Relaxed crystal structures

La2ScAlO6 (C2/m), relaxed in r2SCAN:
{"group": "I2/m", "cell": {"a": 5.575, "b": 5.526, "c": 7.831, "beta": 90.44}, "sites": [["La", "4i", 0.4928, 0, 0.2515], ["Al", "2a", 0, 0, 0], ["Sc", "2c", 0.5, 0.5, 0], ["O", "4i", 0.9217, 0, 0.2394], ["O", "8j", 0.238, 0.2412, 0.0423]]}

LaSc3O6 (P63/m), relaxed in r2SCAN:
{"group": "P6_3/m", "cell": {"a": 9.822, "c": 3.259}, "sites": [["La", "2d", "2/3", "1/3", 0.25], ["Sc", "6h", 1.0042, 0.346, 0.25], ["O", "6h", 0.1219, 0.5956, 0.25], ["O", "6h", 0.3431, 0.2111, 0.25]]}

La2Be4O7 (P312), relaxed in r2SCAN:
{"group": "P312", "cell": {"a": 4.798, "c": 7.531}, "sites": [["La", "1a", 0, 0, 0], ["La", "1b", 0, 0, 0.5], ["Be", "2h", "1/3", "2/3", 0.29], ["Be", "2i", "2/3", "1/3", 0.2322], ["O", "1d", "1/3", "2/3", 0.5], ["O", "6l", 0.3573, 0.0067, 0.2302]]}

La2ScAlO6 (R32), relaxed in r2SCAN:
{"group": "R32", "cell": {"a": 5.568, "c": 27.089}, "sites": [["La", "3a", 0, 0, 0], ["La", "3b", 0, 0, 0.5], ["La", "6c", 0, 0, 0.246], ["Al", "6c", 0, 0, 0.126], ["Sc", "6c", 0, 0, 0.377], ["O", "9d", 0.576, 0, 0], ["O", "9e", 0.5585, 0, 0.5], ["O", "18f", 0.4432, 0.0148, 0.2462]]}
